Relaxed structures: Fm-3m Cu(111) on P-4m2 Ga2AsP(100) [zincblende (110)]

15 cells of Cu(111) on 4 of Ga2AsP(100), with [10-1] along [010]; the film is strained by +3.3% and +1.8% in the plane and −1.7% along its normal. The learned potential PET-MAD placed the film on the substrate, for up to three pairs of terminations. DFT then relaxed up to 6 Å on each side of the interface, with the rest of the substrate held and the rest of the film rigid, and the same atoms of each slab alone.

The interface (As24Cu90Ga48P24), relaxed in r2SCAN+rVV10:
186
Lattice="-7.8245 0 0 -3.9122 -11.1223 0 0 0 48" pbc="T T F"
As -7.824 -10.952 7.11
As -3.912 -10.952 7.11
As -7.824 -5.391 7.11
As -3.912 -5.391 7.11
Ga -9.781 -6.575 7.845
Ga -5.869 -6.575 7.845
Ga -5.869 -1.014 7.845
Ga -1.956 -1.014 7.845
Ga -7.818 -9.688 9.232
Ga -3.906 -9.688 9.232
Ga -7.818 -4.126 9.232
Ga -3.906 -4.126 9.232
P -9.775 -8.339 9.379
P -5.863 -8.339 9.379
P -5.863 -2.777 9.379
P -1.951 -2.777 9.379
As -7.821 -11.084 11.271
As -3.908 -11.084 11.271
Ga -9.776 -6.972 11.329
Ga -5.864 -6.972 11.329
As -7.821 -5.523 11.271
As -3.908 -5.523 11.271
Ga -5.864 -1.411 11.329
Ga -1.952 -1.411 11.329
Ga -7.824 -9.683 13.257
Ga -3.912 -9.683 13.257
P -9.781 -8.342 13.257
P -5.868 -8.342 13.257
Ga -7.824 -4.122 13.257
Ga -3.912 -4.122 13.257
P -5.868 -2.781 13.257
P -1.956 -2.781 13.257
Ga -9.781 -7 15.213
Ga -5.868 -7 15.213
As -7.824 -5.561 15.213
As -3.912 -5.561 15.213
Ga -5.868 -1.439 15.213
Ga -1.956 -1.439 15.213
As -3.912 0 15.213
As 0 0 15.213
Ga -7.824 -9.683 17.169
Ga -3.912 -9.683 17.169
P -9.781 -8.342 17.169
P -5.868 -8.342 17.169
Ga -7.824 -4.122 17.169
Ga -3.912 -4.122 17.169
P -5.868 -2.781 17.169
P -1.956 -2.781 17.169
Ga -9.781 -7 19.125
Ga -5.868 -7 19.125
As -7.824 -5.561 19.125
As -3.912 -5.561 19.125
Ga -5.868 -1.439 19.125
Ga -1.956 -1.439 19.125
As -3.912 0 19.125
As 0 0 19.125
Ga -7.824 -9.683 21.081
Ga -3.912 -9.683 21.081
P -9.781 -8.342 21.081
P -5.868 -8.342 21.081
Ga -7.824 -4.122 21.081
Ga -3.912 -4.122 21.081
P -5.868 -2.781 21.081
P -1.956 -2.781 21.081
Ga -9.781 -7 23.037
Ga -5.868 -7 23.037
As -7.824 -5.561 23.037
As -3.912 -5.561 23.037
Ga -5.868 -1.439 23.037
Ga -1.956 -1.439 23.037
As -3.912 0 23.037
As 0 0 23.037
Ga -7.813 -9.625 24.946
P -5.881 -2.84 24.939
Ga -3.92 -9.634 24.968
P -9.774 -8.305 25.003
P -5.87 -8.295 25.02
Ga -7.833 -4.171 25.03
Ga -3.917 -4.151 25.005
P -1.96 -2.809 25.005
Ga -5.877 -1.424 26.785
As -3.943 -0.009 26.814
Ga -1.977 -1.422 26.93
As -7.827 -0.022 26.852
Ga -9.77 -6.955 26.968
As -3.944 -5.596 26.975
Ga -5.89 -7.082 27.097
As -7.794 -5.528 27.077
P -5.692 -2.516 28.843
Ga -8.058 -9.911 28.853
Ga -3.839 -9.918 28.896
P -9.86 -8.261 28.941
Ga -3.899 -4.146 28.889
Ga -7.695 -3.94 28.95
P -5.948 -8.593 28.987
P -1.986 -2.571 29
Cu -4.846 -0.901 30.639
Cu -9.984 -9.812 30.849
Cu -3.473 -7.532 30.817
Cu -2.202 -0.945 30.759
Cu -7.447 -0.791 30.807
Cu -8.744 -7.519 30.869
Cu -6.104 -7.49 30.925
Cu -4.767 -5.328 30.93
Cu -2.239 -5.321 30.883
Cu -4.87 -9.774 31.001
Cu -7.454 -5.343 30.962
Cu -8.715 -3.105 31.002
Cu -6.145 -3.116 30.976
Cu -3.493 -3.086 31.007
Cu -7.385 -9.834 31.067
Cu -8.741 -9.056 32.94
Cu -3.483 -9.055 32.915
Cu -7.43 -6.863 32.914
Cu -4.781 -6.858 32.911
Cu -10.033 -6.838 32.911
Cu -8.741 -4.624 32.944
Cu -6.108 -4.637 32.942
Cu -3.501 -4.616 32.945
Cu -7.42 -2.361 32.946
Cu -4.826 -2.382 32.929
Cu -6.107 -0.177 32.87
Cu -3.521 -0.248 32.875
Cu -0.921 -0.191 32.892
Cu -6.107 -9.06 32.987
Cu -2.196 -2.381 32.965
Cu -11.342 -10.586 34.917
Cu -8.719 -10.589 34.92
Cu -6.134 -10.603 34.928
Cu -6.12 -6.152 34.928
Cu -8.719 -6.135 34.939
Cu -3.509 -6.128 34.94
Cu -7.425 -3.916 34.944
Cu -4.814 -3.913 34.946
Cu -6.116 -1.673 34.943
Cu -10.029 -8.35 34.95
Cu -7.427 -8.368 34.958
Cu -4.804 -8.367 34.955
Cu -2.206 -3.905 34.955
Cu -3.516 -1.685 34.952
Cu -0.899 -1.676 34.956
Cu -10.022 -9.876 36.954
Cu -7.414 -9.876 36.954
Cu -4.806 -9.876 36.954
Cu -8.718 -7.651 36.954
Cu -6.11 -7.651 36.954
Cu -3.502 -7.651 36.954
Cu -7.414 -5.427 36.954
Cu -4.806 -5.427 36.954
Cu -2.198 -5.427 36.954
Cu -8.718 -3.202 36.954
Cu -6.11 -3.202 36.954
Cu -3.502 -3.202 36.954
Cu -7.414 -0.978 36.954
Cu -4.806 -0.978 36.954
Cu -2.198 -0.978 36.954
Cu -8.721 -9.151 38.955
Cu -6.113 -9.151 38.955
Cu -3.505 -9.151 38.955
Cu -10.025 -6.927 38.955
Cu -7.417 -6.927 38.955
Cu -4.809 -6.927 38.955
Cu -8.721 -4.702 38.955
Cu -6.113 -4.702 38.955
Cu -3.505 -4.702 38.955
Cu -7.417 -2.478 38.955
Cu -4.809 -2.478 38.955
Cu -2.2 -2.478 38.955
Cu -6.113 -0.253 38.955
Cu -3.505 -0.253 38.955
Cu -0.896 -0.253 38.955
Cu -11.328 -10.644 40.944
Cu -8.72 -10.644 40.944
Cu -6.112 -10.644 40.944
Cu -10.024 -8.419 40.944
Cu -7.416 -8.419 40.944
Cu -4.808 -8.419 40.944
Cu -8.72 -6.195 40.944
Cu -6.112 -6.195 40.944
Cu -3.503 -6.195 40.944
Cu -7.416 -3.97 40.944
Cu -4.808 -3.97 40.944
Cu -2.199 -3.97 40.944
Cu -6.112 -1.746 40.944
Cu -3.503 -1.746 40.944
Cu -0.895 -1.746 40.944

The strained slab of Fm-3m Cu(111) alone (Cu90), relaxed in r2SCAN+rVV10:
90
Lattice="-7.8245 0 0 -3.9122 -11.1223 0 0 0 23.04" pbc="T T F"
Cu -10.029 -9.787 6.509
Cu -7.421 -9.786 6.509
Cu -4.814 -9.786 6.509
Cu -8.726 -7.562 6.509
Cu -6.118 -7.561 6.51
Cu -3.509 -7.562 6.509
Cu -7.422 -5.338 6.509
Cu -4.814 -5.337 6.51
Cu -2.206 -5.338 6.51
Cu -8.726 -3.113 6.509
Cu -6.119 -3.113 6.509
Cu -3.509 -3.113 6.509
Cu -7.422 -0.888 6.51
Cu -4.814 -0.889 6.509
Cu -2.206 -0.889 6.51
Cu -8.729 -9.06 8.497
Cu -6.122 -9.059 8.497
Cu -3.513 -9.061 8.496
Cu -10.033 -6.836 8.497
Cu -7.426 -6.836 8.497
Cu -4.816 -6.836 8.497
Cu -8.73 -4.611 8.496
Cu -6.122 -4.612 8.496
Cu -3.513 -4.611 8.497
Cu -7.426 -2.386 8.497
Cu -4.818 -2.388 8.496
Cu -2.209 -2.387 8.497
Cu -6.122 -0.163 8.497
Cu -3.514 -0.162 8.497
Cu -0.906 -0.162 8.497
Cu -11.343 -10.566 10.511
Cu -8.735 -10.565 10.512
Cu -6.127 -10.566 10.511
Cu -10.038 -8.341 10.511
Cu -7.43 -8.341 10.512
Cu -4.821 -8.342 10.511
Cu -8.734 -6.116 10.511
Cu -6.125 -6.117 10.511
Cu -3.518 -6.117 10.512
Cu -7.43 -3.892 10.511
Cu -4.822 -3.893 10.511
Cu -2.213 -3.892 10.511
Cu -6.126 -1.668 10.512
Cu -3.518 -1.668 10.511
Cu -0.909 -1.668 10.512
Cu -10.032 -9.846 12.521
Cu -7.424 -9.846 12.521
Cu -4.816 -9.846 12.521
Cu -8.728 -7.622 12.521
Cu -6.12 -7.622 12.521
Cu -3.512 -7.622 12.521
Cu -7.424 -5.397 12.521
Cu -4.816 -5.397 12.521
Cu -2.208 -5.397 12.521
Cu -8.728 -3.173 12.521
Cu -6.12 -3.173 12.521
Cu -3.512 -3.173 12.521
Cu -7.424 -0.948 12.521
Cu -4.816 -0.948 12.521
Cu -2.208 -0.948 12.521
Cu -8.731 -9.122 14.522
Cu -6.123 -9.122 14.522
Cu -3.515 -9.122 14.522
Cu -10.035 -6.897 14.522
Cu -7.427 -6.897 14.522
Cu -4.819 -6.897 14.522
Cu -8.731 -4.673 14.522
Cu -6.123 -4.673 14.522
Cu -3.515 -4.673 14.522
Cu -7.427 -2.448 14.522
Cu -4.819 -2.448 14.522
Cu -2.211 -2.448 14.522
Cu -6.123 -0.224 14.522
Cu -3.515 -0.224 14.522
Cu -0.906 -0.224 14.522
Cu -11.338 -10.614 16.51
Cu -8.73 -10.614 16.51
Cu -6.122 -10.614 16.51
Cu -10.034 -8.39 16.51
Cu -7.426 -8.39 16.51
Cu -4.818 -8.39 16.51
Cu -8.73 -6.165 16.51
Cu -6.122 -6.165 16.51
Cu -3.514 -6.165 16.51
Cu -7.426 -3.941 16.51
Cu -4.818 -3.941 16.51
Cu -2.209 -3.941 16.51
Cu -6.122 -1.716 16.51
Cu -3.514 -1.716 16.51
Cu -0.905 -1.716 16.51

The interface (As24Cu90Ga48P24), relaxed in r2SCAN+rVV10:
186
Lattice="-7.8245 0 0 -3.9122 -11.1223 0 0 0 48" pbc="T T F"
P -9.78 -8.175 7.127
P -5.868 -8.175 7.127
P -5.868 -2.614 7.127
P -1.956 -2.614 7.127
Ga -7.826 -9.314 7.668
Ga -3.914 -9.314 7.668
Ga -7.826 -3.753 7.668
Ga -3.914 -3.753 7.668
Ga -9.775 -7.006 9.194
Ga -5.863 -7.006 9.194
As -7.82 -5.57 9.238
As -3.907 -5.57 9.238
Ga -5.863 -1.445 9.194
Ga -1.951 -1.445 9.194
As -7.82 -0.009 9.238
As -3.908 -0.009 9.238
Ga -7.823 -9.679 11.209
Ga -3.91 -9.679 11.209
P -9.779 -8.326 11.195
P -5.867 -8.326 11.195
Ga -7.823 -4.118 11.209
Ga -3.91 -4.118 11.209
P -5.867 -2.765 11.195
P -1.955 -2.765 11.195
Ga -9.781 -7 13.156
Ga -5.868 -7 13.156
As -7.824 -5.561 13.156
As -3.912 -5.561 13.156
Ga -5.868 -1.439 13.156
Ga -1.956 -1.439 13.156
As -3.912 0 13.156
As 0 0 13.156
Ga -7.824 -9.683 15.112
Ga -3.912 -9.683 15.112
P -9.781 -8.342 15.112
P -5.868 -8.342 15.112
Ga -7.824 -4.122 15.112
Ga -3.912 -4.122 15.112
P -5.868 -2.781 15.112
P -1.956 -2.781 15.112
Ga -9.781 -7 17.068
Ga -5.868 -7 17.068
As -7.824 -5.561 17.068
As -3.912 -5.561 17.068
Ga -5.868 -1.439 17.068
Ga -1.956 -1.439 17.068
As -3.912 0 17.068
As 0 0 17.068
Ga -7.824 -9.683 19.024
Ga -3.912 -9.683 19.024
P -9.781 -8.342 19.024
P -5.868 -8.342 19.024
Ga -7.824 -4.122 19.024
Ga -3.912 -4.122 19.024
P -5.868 -2.781 19.024
P -1.956 -2.781 19.024
Ga -9.781 -7 20.98
Ga -5.868 -7 20.98
As -7.824 -5.561 20.98
As -3.912 -5.561 20.98
Ga -5.868 -1.439 20.98
Ga -1.956 -1.439 20.98
As -3.912 0 20.98
As 0 0 20.98
Ga -7.824 -9.683 22.937
Ga -3.912 -9.683 22.937
P -9.781 -8.342 22.937
P -5.868 -8.342 22.937
Ga -7.824 -4.122 22.937
Ga -3.912 -4.122 22.937
P -5.868 -2.781 22.937
P -1.956 -2.781 22.937
Ga -5.865 -6.942 24.84
As -3.926 -0.057 24.849
Ga -9.79 -6.948 24.862
As -7.822 -5.521 24.914
As -3.918 -5.514 24.932
Ga -5.876 -1.48 24.92
Ga -1.96 -1.46 24.896
As -7.827 -0.025 24.906
Ga -7.848 -9.666 26.702
P -5.917 -8.348 26.709
Ga -3.941 -9.637 26.808
P -9.787 -8.353 26.752
Ga -7.81 -4.062 26.873
P -1.977 -2.806 26.857
Ga -3.93 -4.171 26.991
P -5.842 -2.739 26.955
As -7.654 -10.895 28.779
Ga -9.72 -7.267 28.817
Ga -6.104 -7.265 28.763
Ga -1.929 -1.526 28.814
As -3.95 -10.938 28.874
As -3.997 -5.813 28.885
As -7.91 -5.494 28.851
Ga -5.77 -1.297 28.872
Cu -6.814 -9.26 30.641
Cu -4.195 -9.313 30.767
Cu -9.437 -9.197 30.755
Cu -8.085 -7.084 30.836
Cu -9.404 -4.792 30.822
Cu -8.155 -2.589 30.833
Cu -6.82 -4.777 30.895
Cu -4.19 -4.75 30.95
Cu -5.539 -2.609 30.93
Cu -2.861 -2.592 30.886
Cu -1.599 -0.352 30.943
Cu -5.477 -7.08 31.007
Cu -2.925 -7.048 30.956
Cu -6.787 -0.382 30.975
Cu -4.24 -0.379 30.989
Cu -8.11 -8.566 32.845
Cu -6.815 -10.761 32.901
Cu -4.203 -10.766 32.919
Cu -9.427 -10.745 32.93
Cu -10.734 -8.572 32.867
Cu -5.516 -8.611 32.851
Cu -9.396 -6.316 32.897
Cu -6.826 -6.324 32.913
Cu -4.189 -6.328 32.946
Cu -8.126 -4.092 32.898
Cu -5.516 -4.116 32.916
Cu -2.866 -4.105 32.906
Cu -6.832 -1.89 32.915
Cu -4.194 -1.904 32.919
Cu -1.591 -1.871 32.906
Cu -10.732 -10.06 34.928
Cu -8.115 -10.059 34.919
Cu -5.514 -10.066 34.923
Cu -6.809 -7.852 34.897
Cu -4.219 -7.862 34.903
Cu -9.428 -7.849 34.894
Cu -8.115 -5.612 34.927
Cu -5.512 -5.633 34.931
Cu -2.896 -5.627 34.929
Cu -6.812 -3.393 34.921
Cu -4.209 -3.41 34.916
Cu -1.595 -3.381 34.921
Cu -8.12 -1.163 34.925
Cu -5.515 -1.18 34.918
Cu -2.902 -1.171 34.919
Cu -9.415 -9.362 36.93
Cu -6.807 -9.362 36.93
Cu -4.199 -9.362 36.93
Cu -8.111 -7.138 36.93
Cu -5.503 -7.138 36.93
Cu -2.895 -7.138 36.93
Cu -9.415 -4.913 36.93
Cu -6.807 -4.913 36.93
Cu -4.199 -4.913 36.93
Cu -8.111 -2.689 36.93
Cu -5.503 -2.689 36.93
Cu -2.895 -2.689 36.93
Cu -6.807 -0.465 36.93
Cu -4.199 -0.465 36.93
Cu -1.59 -0.465 36.93
Cu -9.418 -10.862 38.931
Cu -6.809 -10.862 38.931
Cu -4.201 -10.862 38.931
Cu -10.722 -8.638 38.931
Cu -8.114 -8.638 38.931
Cu -5.505 -8.638 38.931
Cu -9.418 -6.413 38.931
Cu -6.809 -6.413 38.931
Cu -4.201 -6.413 38.931
Cu -8.114 -4.189 38.931
Cu -5.505 -4.189 38.931
Cu -2.897 -4.189 38.931
Cu -6.809 -1.964 38.931
Cu -4.201 -1.964 38.931
Cu -1.593 -1.964 38.931
Cu -10.721 -10.13 40.919
Cu -8.112 -10.13 40.919
Cu -5.504 -10.13 40.919
Cu -9.416 -7.906 40.919
Cu -6.808 -7.906 40.919
Cu -4.2 -7.906 40.919
Cu -8.112 -5.681 40.919
Cu -5.504 -5.681 40.919
Cu -2.896 -5.681 40.919
Cu -6.808 -3.457 40.919
Cu -4.2 -3.457 40.919
Cu -1.592 -3.457 40.919
Cu -8.112 -1.232 40.919
Cu -5.504 -1.232 40.919
Cu -2.896 -1.232 40.919
